Relaxed structures from a DFT study of Ag on Rh's site at the 1/2⟨110⟩ edge dislocation in Rh (Fm-3m)

They can include metastable forms and reference structures, such as a clean host or a free molecule. Learned potentials proposed many of the starting structures, and made any amorphous part.

The defect in the dipole's cell (AgRh743), relaxed in PBEsol with the first 502 atoms held:
744
Lattice="41.6992 0 0 0.0692 26.1953 2.3156 0 0 9.2623" pbc="T T T"
Rh 36.153 1.019 0.745
Rh 38.925 1.153 0.724
Rh 0.006 1.285 0.7
Rh 11.214 1.309 0.691
Rh 2.791 1.379 0.671
Rh 5.601 1.407 0.656
Rh 8.422 1.389 0.664
Rh 22.491 7.32 0.716
Rh 25.157 7.276 0.715
Rh 27.825 7.275 0.715
Rh 30.493 7.317 0.715
Rh 19.832 7.403 0.717
Rh 33.156 7.396 0.716
Rh 17.188 7.516 0.725
Rh 35.806 7.503 0.72
Rh 38.43 7.634 0.739
Rh 33.389 0.894 0.767
Rh 14.578 7.658 0.751
Rh 12.017 7.824 0.811
Rh 41.007 7.792 0.788
Rh 1.848 7.905 0.868
Rh 4.384 7.889 0.949
Rh 9.481 7.899 0.9
Rh 6.939 7.875 0.963
Rh 7.033 3.547 1.344
Rh 12.718 3.399 1.441
Rh 1.308 3.503 1.411
Rh 9.903 3.521 1.391
Rh 4.162 3.551 1.354
Rh 29.216 2.93 1.529
Rh 31.953 3.004 1.519
Rh 34.696 3.109 1.502
Rh 37.447 3.234 1.481
Rh 15.493 3.253 1.474
Rh 40.213 3.371 1.452
Rh 21.224 9.548 1.485
Rh 23.859 9.484 1.477
Rh 26.498 9.463 1.474
Rh 29.138 9.481 1.477
Rh 31.776 9.541 1.483
Rh 18.597 9.649 1.496
Rh 34.407 9.638 1.492
Rh 15.987 9.783 1.515
Rh 37.022 9.764 1.509
Rh 13.395 9.936 1.548
Rh 39.62 9.91 1.537
Rh 34.248 16.243 1.51
Rh 36.844 16.389 1.54
Rh 0.509 10.043 1.577
Rh 3.093 10.103 1.615
Rh 5.663 10.103 1.632
Rh 8.229 10.099 1.623
Rh 10.809 10.058 1.59
Rh 39.457 16.518 1.558
Rh 0.388 16.619 1.567
Rh 10.941 16.633 1.568
Rh 3.026 16.684 1.574
Rh 5.665 16.708 1.577
Rh 8.304 16.691 1.575
Rh 5.607 5.671 1.94
Rh 2.731 5.662 2.002
Rh 8.459 5.662 1.965
Rh 11.401 5.601 2.108
Rh 16.992 5.339 2.244
Rh 35.967 5.327 2.25
Rh 14.24 5.472 2.208
Rh 38.702 5.452 2.223
Rh 41.498 5.583 2.156
Rh 30.432 11.698 2.241
Rh 7.062 25.436 2.25
Rh 22.426 5.138 2.272
Rh 25.132 5.09 2.277
Rh 27.836 5.09 2.277
Rh 30.541 5.136 2.273
Rh 19.714 5.225 2.262
Rh 33.25 5.219 2.264
Rh 33.052 11.78 2.257
Rh 35.662 11.901 2.276
Rh 38.263 12.043 2.299
Rh 14.754 12.065 2.305
Rh 12.157 12.201 2.336
Rh 40.862 12.181 2.328
Rh 32.866 18.359 2.256
Rh 35.438 18.519 2.309
Rh 38.056 18.652 2.33
Rh 1.667 18.846 2.336
Rh 40.704 18.763 2.335
Rh 4.334 18.893 2.336
Rh 7.002 18.897 2.336
Rh 9.669 18.858 2.336
Rh 34.92 25 2.33
Rh 37.693 25.135 2.309
Rh 12.598 25.284 2.283
Rh 40.458 25.262 2.287
Rh 1.52 25.368 2.266
Rh 4.286 25.429 2.251
Rh 9.834 25.385 2.261
Rh 1.765 12.274 2.36
Rh 4.365 12.309 2.383
Rh 6.959 12.308 2.386
Rh 9.555 12.281 2.368
Rh 32.139 24.871 2.355
Rh 37.538 1.086 3.05
Rh 12.607 1.247 3.021
Rh 40.314 1.221 3.028
Rh 1.398 1.339 3
Rh 4.191 1.401 2.976
Rh 7.014 1.404 2.972
Rh 9.82 1.358 2.991
Rh 23.824 7.293 3.031
Rh 26.491 7.27 3.03
Rh 29.16 7.291 3.031
Rh 21.16 7.357 3.032
Rh 31.826 7.352 3.031
Rh 34.484 7.447 3.033
Rh 18.507 7.456 3.035
Rh 15.878 7.583 3.05
Rh 37.122 7.566 3.042
Rh 31.704 13.924 3.019
Rh 34.305 14.039 3.05
Rh 32.009 0.839 3.093
Rh 34.77 0.955 3.071
Rh 13.291 7.742 3.093
Rh 39.725 7.71 3.074
Rh 0.58 7.864 3.14
Rh 36.904 14.182 3.078
Rh 39.507 14.319 3.099
Rh 0.423 14.427 3.116
Rh 10.9 14.44 3.12
Rh 3.044 14.491 3.131
Rh 5.663 14.512 3.139
Rh 8.281 14.496 3.134
Rh 36.52 20.767 3.131
Rh 39.245 20.887 3.111
Rh 0.26 20.987 3.099
Rh 11.084 21.003 3.098
Rh 2.967 21.057 3.092
Rh 5.671 21.086 3.089
Rh 8.376 21.067 3.091
Rh 3.115 7.908 3.229
Rh 10.748 7.88 3.169
Rh 33.753 20.635 3.176
Rh 5.66 7.875 3.282
Rh 8.213 7.888 3.255
Rh 2.727 3.541 3.696
Rh 5.598 3.55 3.658
Rh 8.47 3.543 3.677
Rh 11.318 3.47 3.736
Rh 30.584 2.962 3.841
Rh 33.324 3.054 3.827
Rh 36.07 3.17 3.808
Rh 14.108 3.325 3.774
Rh 38.828 3.302 3.783
Rh 41.604 3.441 3.75
Rh 22.541 9.511 3.796
Rh 25.179 9.468 3.791
Rh 27.818 9.467 3.79
Rh 30.457 9.506 3.795
Rh 19.909 9.594 3.805
Rh 33.093 9.586 3.803
Rh 17.29 9.713 3.82
Rh 35.717 9.698 3.815
Rh 38.323 9.835 3.837
Rh 14.689 9.859 3.846
Rh 32.954 16.171 3.806
Rh 35.545 16.317 3.842
Rh 1.567 23.199 3.843
Rh 9.782 23.215 3.841
Rh 4.304 23.256 3.836
Rh 7.043 23.263 3.835
Rh 12.102 10.006 3.884
Rh 40.914 9.983 3.872
Rh 1.802 10.084 3.913
Rh 4.38 10.106 3.942
Rh 6.945 10.101 3.946
Rh 9.517 10.087 3.924
Rh 38.149 16.457 3.866
Rh 40.77 16.573 3.879
Rh 1.706 16.656 3.886
Rh 4.346 16.701 3.892
Rh 6.985 16.704 3.892
Rh 9.623 16.667 3.887
Rh 35.018 22.852 3.903
Rh 37.778 22.985 3.877
Rh 40.526 23.104 3.858
Rh 9.921 5.642 4.338
Rh 4.181 5.672 4.271
Rh 7.027 5.668 4.258
Rh 1.252 5.631 4.398
Rh 15.623 5.404 4.545
Rh 12.839 5.542 4.488
Rh 40.089 5.519 4.515
Rh 23.779 5.109 4.591
Rh 26.484 5.084 4.593
Rh 29.188 5.107 4.591
Rh 21.071 5.178 4.583
Rh 31.895 5.173 4.585
Rh 18.355 5.279 4.57
Rh 34.607 5.27 4.573
Rh 37.33 5.388 4.554
Rh 29.122 11.675 4.55
Rh 31.743 11.733 4.564
Rh 34.359 11.836 4.581
Rh 36.964 11.971 4.602
Rh 13.456 12.138 4.636
Rh 39.562 12.115 4.629
Rh 34.145 18.441 4.602
Rh 36.742 18.589 4.638
Rh 39.378 18.711 4.65
Rh 36.308 25.068 4.635
Rh 39.076 25.2 4.614
Rh 0.14 25.319 4.592
Rh 11.216 25.34 4.587
Rh 2.901 25.405 4.573
Rh 5.673 25.44 4.565
Rh 8.449 25.417 4.569
Rh 0.464 12.235 4.659
Rh 10.856 12.248 4.668
Rh 3.066 12.298 4.689
Rh 5.662 12.311 4.703
Rh 8.256 12.3 4.695
Rh 0.334 18.808 4.651
Rh 11.001 18.823 4.651
Rh 3 18.874 4.652
Rh 5.669 18.9 4.652
Rh 8.336 18.883 4.652
Rh 33.53 24.933 4.658
Rh 0.006 1.285 5.331
Rh 11.214 1.309 5.322
Rh 2.791 1.379 5.302
Rh 5.601 1.407 5.287
Rh 8.422 1.389 5.295
Rh 22.491 7.32 5.347
Rh 25.157 7.276 5.346
Rh 27.825 7.275 5.346
Rh 30.493 7.317 5.347
Rh 19.832 7.403 5.348
Rh 33.156 7.396 5.347
Rh 33.389 0.894 5.398
Rh 36.153 1.019 5.376
Rh 38.925 1.153 5.355
Rh 17.188 7.516 5.356
Rh 35.806 7.503 5.351
Rh 38.43 7.634 5.37
Rh 14.578 7.658 5.382
Rh 12.017 7.824 5.443
Rh 41.007 7.792 5.419
Rh 33.005 13.975 5.351
Rh 35.604 14.11 5.38
Rh 38.204 14.253 5.405
Rh 12.208 14.394 5.427
Rh 40.813 14.378 5.423
Rh 1.733 14.465 5.44
Rh 9.59 14.474 5.443
Rh 37.885 20.829 5.435
Rh 40.603 20.94 5.42
Rh 1.614 21.026 5.41
Rh 9.729 21.04 5.409
Rh 4.32 21.077 5.406
Rh 7.023 21.083 5.405
Rh 1.848 7.905 5.5
Rh 9.481 7.899 5.531
Rh 4.354 14.506 5.452
Rh 6.972 14.509 5.454
Rh 35.145 20.702 5.464
Rh 4.384 7.889 5.58
Rh 6.939 7.875 5.594
Rh 1.308 3.503 6.042
Rh 7.033 3.547 5.975
Rh 9.903 3.521 6.022
Rh 4.162 3.551 5.985
Rh 34.696 3.109 6.133
Rh 37.447 3.234 6.112
Rh 15.493 3.252 6.105
Rh 12.718 3.399 6.072
Rh 40.213 3.371 6.083
Rh 21.224 9.548 6.116
Rh 23.859 9.484 6.108
Rh 26.498 9.463 6.105
Rh 29.138 9.481 6.108
Rh 31.776 9.541 6.114
Rh 18.597 9.649 6.127
Rh 34.407 9.638 6.123
Rh 15.987 9.783 6.147
Rh 37.022 9.764 6.14
Rh 34.248 16.243 6.141
Rh 5.673 23.266 6.15
Rh 29.216 2.93 6.161
Rh 31.953 3.004 6.15
Rh 13.395 9.936 6.179
Rh 39.62 9.91 6.169
Rh 0.509 10.043 6.208
Rh 3.093 10.103 6.246
Rh 10.809 10.058 6.221
Rh 36.844 16.389 6.171
Rh 39.457 16.518 6.189
Rh 0.388 16.619 6.198
Rh 10.941 16.633 6.199
Rh 3.026 16.684 6.205
Rh 5.665 16.708 6.208
Rh 8.304 16.691 6.206
Rh 33.633 22.782 6.235
Rh 36.4 22.92 6.205
Rh 39.153 23.047 6.183
Rh 0.198 23.155 6.166
Rh 2.935 23.233 6.154
Rh 8.413 23.245 6.153
Rh 11.152 23.174 6.163
Rh 5.663 10.103 6.263
Rh 8.229 10.099 6.254
Rh 2.731 5.662 6.633
Rh 5.607 5.671 6.571
Rh 8.459 5.662 6.597
Rh 11.401 5.601 6.739
Rh 14.24 5.472 6.839
Rh 41.498 5.583 6.787
Rh 22.426 5.138 6.903
Rh 25.132 5.09 6.908
Rh 27.836 5.09 6.908
Rh 30.541 5.136 6.904
Rh 19.714 5.225 6.893
Rh 33.25 5.219 6.895
Rh 16.992 5.339 6.875
Rh 35.967 5.327 6.881
Rh 38.702 5.452 6.854
Rh 30.432 11.698 6.872
Rh 33.052 11.78 6.888
Rh 35.662 11.901 6.907
Rh 38.263 12.043 6.93
Rh 14.754 12.065 6.936
Rh 32.866 18.359 6.887
Rh 35.438 18.519 6.94
Rh 37.693 25.135 6.94
Rh 12.598 25.284 6.914
Rh 40.458 25.262 6.919
Rh 1.52 25.368 6.897
Rh 4.286 25.429 6.883
Rh 7.062 25.436 6.881
Rh 9.834 25.385 6.892
Rh 12.157 12.201 6.967
Rh 40.862 12.181 6.959
Rh 1.765 12.274 6.991
Rh 4.365 12.309 7.014
Rh 6.959 12.308 7.017
Rh 9.555 12.281 6.999
Rh 38.056 18.652 6.961
Rh 1.667 18.846 6.967
Rh 40.704 18.763 6.967
Rh 4.334 18.893 6.967
Rh 7.002 18.897 6.967
Rh 9.669 18.858 6.967
Rh 32.139 24.871 6.986
Rh 34.92 25 6.961
Rh 1.398 1.339 7.631
Rh 4.191 1.401 7.607
Rh 7.014 1.404 7.603
Rh 9.82 1.358 7.622
Rh 31.704 13.924 7.65
Rh 32.009 0.839 7.724
Rh 34.77 0.955 7.702
Rh 37.538 1.086 7.681
Rh 12.607 1.247 7.652
Rh 40.314 1.221 7.659
Rh 23.824 7.293 7.662
Rh 26.491 7.27 7.661
Rh 29.16 7.291 7.662
Rh 21.16 7.357 7.663
Rh 31.826 7.352 7.662
Rh 34.484 7.447 7.663
Rh 18.507 7.456 7.666
Rh 15.878 7.583 7.681
Rh 37.122 7.566 7.673
Rh 13.291 7.742 7.723
Rh 39.725 7.71 7.705
Rh 34.305 14.039 7.682
Rh 36.904 14.182 7.709
Rh 39.507 14.319 7.73
Rh 0.423 14.427 7.747
Rh 39.245 20.887 7.742
Rh 0.26 20.987 7.73
Rh 11.084 21.003 7.729
Rh 2.967 21.057 7.723
Rh 5.671 21.086 7.721
Rh 8.376 21.067 7.722
Rh 0.58 7.864 7.771
Rh 10.748 7.88 7.8
Rh 10.9 14.44 7.751
Rh 3.044 14.491 7.762
Rh 5.663 14.512 7.77
Rh 8.281 14.496 7.765
Rh 33.753 20.635 7.808
Rh 36.52 20.767 7.763
Rh 3.115 7.909 7.86
Rh 5.66 7.875 7.913
Rh 8.213 7.888 7.885
Rh 2.727 3.541 8.327
Rh 5.598 3.55 8.288
Rh 8.47 3.543 8.308
Rh 36.07 3.17 8.439
Rh 14.108 3.325 8.405
Rh 38.828 3.302 8.414
Rh 41.604 3.441 8.381
Rh 11.318 3.469 8.366
Rh 22.541 9.511 8.427
Rh 25.179 9.468 8.421
Rh 27.818 9.467 8.421
Rh 30.457 9.506 8.426
Rh 19.909 9.594 8.436
Rh 33.093 9.586 8.434
Rh 35.717 9.698 8.446
Rh 32.954 16.171 8.437
Rh 30.584 2.962 8.472
Rh 33.324 3.054 8.457
Rh 17.29 9.713 8.451
Rh 38.323 9.835 8.468
Rh 14.689 9.859 8.477
Rh 12.102 10.006 8.515
Rh 40.914 9.983 8.503
Rh 1.802 10.084 8.544
Rh 35.545 16.317 8.473
Rh 38.149 16.457 8.497
Rh 40.77 16.573 8.51
Rh 1.706 16.656 8.517
Rh 4.346 16.701 8.523
Rh 6.985 16.704 8.523
Rh 9.623 16.667 8.518
Rh 35.018 22.852 8.534
Rh 37.778 22.985 8.508
Rh 40.526 23.104 8.489
Rh 1.567 23.199 8.474
Rh 9.782 23.215 8.472
Rh 4.304 23.256 8.467
Rh 7.043 23.263 8.466
Rh 4.38 10.106 8.573
Rh 6.945 10.101 8.577
Rh 9.517 10.087 8.555
Rh 4.181 5.672 8.902
Rh 7.027 5.668 8.889
Rh 1.251 5.631 9.029
Rh 9.921 5.642 8.969
Rh 12.839 5.542 9.119
Rh 40.089 5.519 9.145
Rh 23.779 5.109 9.221
Rh 26.484 5.084 9.224
Rh 29.188 5.107 9.222
Rh 21.071 5.178 9.214
Rh 31.895 5.173 9.216
Rh 18.355 5.279 9.201
Rh 34.607 5.27 9.204
Rh 15.623 5.404 9.176
Rh 37.33 5.388 9.185
Rh 29.122 11.675 9.181
Rh 31.743 11.733 9.195
Rh 34.359 11.836 9.212
Rh 36.964 11.971 9.233
Rh 34.145 18.441 9.233
Rh 39.076 25.2 9.245
Rh 0.14 25.319 9.223
Rh 11.216 25.34 9.218
Rh 2.901 25.405 9.204
Rh 5.673 25.44 9.196
Rh 8.449 25.417 9.2
Rh 13.456 12.138 9.266
Rh 39.562 12.115 9.259
Rh 0.464 12.235 9.29
Rh 10.856 12.248 9.299
Rh 3.066 12.298 9.32
Rh 5.662 12.311 9.334
Rh 8.256 12.3 9.326
Rh 36.742 18.589 9.269
Rh 39.378 18.711 9.28
Rh 0.334 18.808 9.282
Rh 11.001 18.823 9.282
Rh 3 18.874 9.282
Rh 5.669 18.9 9.283
Rh 8.336 18.883 9.282
Rh 33.53 24.933 9.288
Rh 36.308 25.068 9.266
Rh 33.005 13.975 9.982
Rh 35.604 14.11 10.011
Rh 38.204 14.253 10.035
Rh 1.614 21.026 10.041
Rh 9.729 21.04 10.04
Rh 4.32 21.078 10.036
Rh 7.023 21.083 10.036
Rh 12.208 14.394 10.057
Rh 40.813 14.378 10.054
Rh 1.733 14.465 10.071
Rh 4.354 14.506 10.083
Rh 6.972 14.509 10.085
Rh 9.59 14.474 10.074
Rh 35.145 20.702 10.095
Rh 37.885 20.829 10.066
Rh 40.603 20.94 10.051
Rh 36.4 22.92 10.836
Rh 39.153 23.047 10.813
Rh 0.198 23.155 10.796
Rh 2.935 23.233 10.785
Rh 8.413 23.245 10.784
Rh 11.152 23.174 10.794
Rh 5.673 23.266 10.781
Rh 33.633 22.782 10.866
Rh 16.778 1.036 0.74
Rh 13.999 1.178 0.718
Rh 25.085 0.739 0.797
Rh 27.864 0.74 0.799
Rh 22.315 0.791 0.784
Rh 30.631 0.794 0.788
Rh 19.55 0.903 0.761
Rh 23.946 16.058 1.43
Rh 26.512 16.068 1.42
Rh 29.079 16.064 1.434
Rh 23.739 2.931 1.528
Rh 26.479 2.904 1.532
Rh 21 3.007 1.516
Rh 18.252 3.12 1.498
Rh 21.358 16.111 1.467
Rh 31.661 16.115 1.47
Rh 18.775 16.255 1.511
Rh 16.181 16.406 1.54
Rh 13.569 16.535 1.558
Rh 25.238 18.299 2.091
Rh 27.793 18.284 2.099
Rh 22.576 11.701 2.242
Rh 25.195 11.663 2.23
Rh 27.812 11.662 2.23
Rh 22.709 18.226 2.151
Rh 30.33 18.26 2.174
Rh 19.958 11.788 2.259
Rh 17.351 11.915 2.279
Rh 20.172 18.374 2.261
Rh 17.594 18.535 2.309
Rh 14.975 18.669 2.329
Rh 12.33 18.78 2.334
Rh 20.932 24.876 2.35
Rh 18.141 25.015 2.325
Rh 15.364 25.157 2.304
Rh 23.722 24.782 2.381
Rh 26.549 24.767 2.393
Rh 29.359 24.789 2.383
Rh 15.39 1.107 3.046
Rh 21.312 13.929 3.02
Rh 23.913 13.87 2.992
Rh 26.507 13.859 2.98
Rh 29.102 13.868 2.991
Rh 26.472 0.729 3.115
Rh 20.934 0.842 3.09
Rh 23.696 0.758 3.109
Rh 29.249 0.762 3.112
Rh 18.168 0.964 3.066
Rh 18.712 14.048 3.052
Rh 16.116 14.2 3.08
Rh 13.514 14.338 3.101
Rh 16.503 20.786 3.129
Rh 13.795 20.906 3.109
Rh 19.225 20.64 3.16
Ag 22.182 20.535 3.318
Rh 30.872 20.531 3.305
Rh 25.176 20.502 3.424
Rh 27.978 20.5 3.416
Rh 25.226 16.069 3.738
Rh 27.792 16.064 3.739
Rh 25.108 2.91 3.846
Rh 27.848 2.912 3.847
Rh 22.369 2.964 3.838
Rh 19.627 3.06 3.823
Rh 16.874 3.185 3.803
Rh 22.654 16.087 3.764
Rh 30.369 16.079 3.765
Rh 20.065 16.171 3.805
Rh 17.479 16.332 3.843
Rh 14.877 16.474 3.866
Rh 12.256 16.588 3.879
Rh 20.782 22.745 3.944
Rh 32.241 22.714 3.937
Rh 18.026 22.869 3.899
Rh 15.268 23.008 3.875
Rh 12.521 23.124 3.855
Rh 26.561 22.629 4.024
Rh 29.417 22.631 3.995
Rh 23.738 22.66 4.014
Rh 23.963 18.291 4.434
Rh 26.516 18.292 4.402
Rh 29.062 18.262 4.447
Rh 26.503 11.658 4.544
Rh 31.596 18.294 4.533
Rh 21.266 11.738 4.566
Rh 23.886 11.677 4.551
Rh 18.652 11.847 4.584
Rh 16.052 11.989 4.607
Rh 21.42 18.256 4.557
Rh 18.886 18.457 4.601
Rh 16.288 18.605 4.638
Rh 13.654 18.728 4.648
Rh 16.748 25.089 4.631
Rh 13.979 25.224 4.609
Rh 22.326 24.811 4.677
Rh 25.146 24.779 4.711
Rh 27.963 24.774 4.709
Rh 30.752 24.823 4.686
Rh 19.529 24.948 4.655
Rh 13.999 1.178 5.349
Rh 22.613 13.892 5.319
Rh 25.211 13.861 5.298
Rh 27.804 13.859 5.298
Rh 30.403 13.889 5.319
Rh 25.085 0.737 5.43
Rh 27.864 0.741 5.431
Rh 22.315 0.788 5.418
Rh 30.631 0.794 5.419
Rh 19.551 0.9 5.394
Rh 16.779 1.036 5.371
Rh 20.01 13.979 5.352
Rh 17.414 14.125 5.382
Rh 14.817 14.272 5.407
Rh 15.15 20.848 5.434
Rh 12.436 20.958 5.418
Rh 32.341 20.574 5.539
Rh 17.889 20.719 5.464
Rh 20.67 20.568 5.575
Rh 23.732 20.501 5.748
Rh 26.55 20.497 5.75
Rh 29.412 20.505 5.692
Rh 21 3.007 6.146
Rh 18.253 3.119 6.128
Rh 21.36 16.111 6.105
Rh 23.942 16.072 6.063
Rh 26.51 16.064 6.051
Rh 29.079 16.064 6.065
Rh 31.661 16.115 6.101
Rh 18.774 16.252 6.142
Rh 23.738 2.931 6.158
Rh 26.477 2.904 6.162
Rh 16.18 16.405 6.172
Rh 13.569 16.535 6.189
Rh 19.416 22.794 6.231
Rh 16.646 22.939 6.201
Rh 13.893 23.068 6.18
Rh 22.233 22.632 6.258
Rh 25.13 22.631 6.336
Rh 27.986 22.623 6.332
Rh 30.839 22.657 6.278
Rh 25.239 18.287 6.727
Rh 27.792 18.281 6.731
Rh 22.697 18.272 6.798
Rh 30.329 18.26 6.805
Rh 22.575 11.703 6.873
Rh 25.194 11.663 6.861
Rh 27.812 11.661 6.861
Rh 19.958 11.788 6.891
Rh 17.351 11.915 6.91
Rh 20.159 18.359 6.891
Rh 17.59 18.532 6.94
Rh 15.364 25.157 6.936
Rh 14.974 18.669 6.96
Rh 12.329 18.779 6.965
Rh 23.723 24.78 7.008
Rh 26.554 24.77 7.031
Rh 29.36 24.788 7.015
Rh 20.935 24.871 6.976
Rh 18.14 25.015 6.96
Rh 21.312 13.933 7.649
Rh 23.913 13.873 7.621
Rh 26.507 13.857 7.611
Rh 29.102 13.868 7.622
Rh 26.475 0.731 7.747
Rh 20.932 0.843 7.72
Rh 23.699 0.758 7.74
Rh 29.249 0.761 7.743
Rh 18.166 0.966 7.697
Rh 15.39 1.106 7.676
Rh 18.712 14.05 7.683
Rh 16.116 14.2 7.711
Rh 13.514 14.338 7.733
Rh 13.793 20.906 7.74
Rh 19.26 20.646 7.798
Rh 16.509 20.785 7.759
Rh 30.879 20.531 7.933
Rh 22.209 20.532 7.965
Rh 27.976 20.498 8.047
Rh 25.145 20.504 8.053
Rh 16.875 3.184 8.433
Rh 22.655 16.084 8.397
Rh 25.228 16.066 8.369
Rh 27.794 16.062 8.37
Rh 30.369 16.079 8.397
Rh 20.068 16.178 8.44
Rh 25.108 2.91 8.477
Rh 27.847 2.911 8.477
Rh 22.37 2.963 8.47
Rh 19.628 3.06 8.454
Rh 17.479 16.332 8.474
Rh 14.877 16.474 8.497
Rh 12.256 16.589 8.51
Rh 18.027 22.871 8.533
Rh 15.268 23.007 8.506
Rh 12.521 23.125 8.486
Rh 23.675 22.623 8.624
Rh 29.417 22.629 8.623
Rh 20.818 22.711 8.556
Rh 32.242 22.715 8.569
Rh 26.559 22.628 8.657
Rh 26.517 18.292 9.033
Rh 23.965 18.276 9.068
Rh 29.063 18.261 9.078
Rh 21.266 11.738 9.197
Rh 23.886 11.678 9.181
Rh 26.504 11.656 9.174
Rh 18.652 11.847 9.215
Rh 16.052 11.989 9.238
Rh 21.43 18.297 9.164
Rh 31.596 18.294 9.164
Rh 18.884 18.453 9.237
Rh 13.979 25.223 9.24
Rh 16.288 18.605 9.269
Rh 13.654 18.728 9.279
Rh 22.326 24.82 9.307
Rh 25.132 24.769 9.336
Rh 27.959 24.771 9.339
Rh 30.752 24.822 9.317
Rh 19.538 24.941 9.282
Rh 16.751 25.087 9.262
Rh 22.612 13.89 9.949
Rh 25.21 13.864 9.93
Rh 27.804 13.859 9.93
Rh 30.403 13.889 9.95
Rh 20.011 13.98 9.983
Rh 17.415 14.126 10.014
Rh 14.817 14.272 10.038
Rh 12.436 20.958 10.049
Rh 20.645 20.569 10.133
Rh 17.883 20.719 10.085
Rh 15.149 20.848 10.062
Rh 32.339 20.574 10.172
Rh 23.733 20.509 10.322
Rh 29.413 20.504 10.32
Rh 26.55 20.502 10.368
Rh 16.646 22.939 10.833
Rh 13.893 23.068 10.81
Rh 22.231 22.677 10.874
Rh 30.837 22.658 10.909
Rh 19.431 22.792 10.866
Rh 25.112 22.625 10.968
Rh 27.989 22.622 10.964
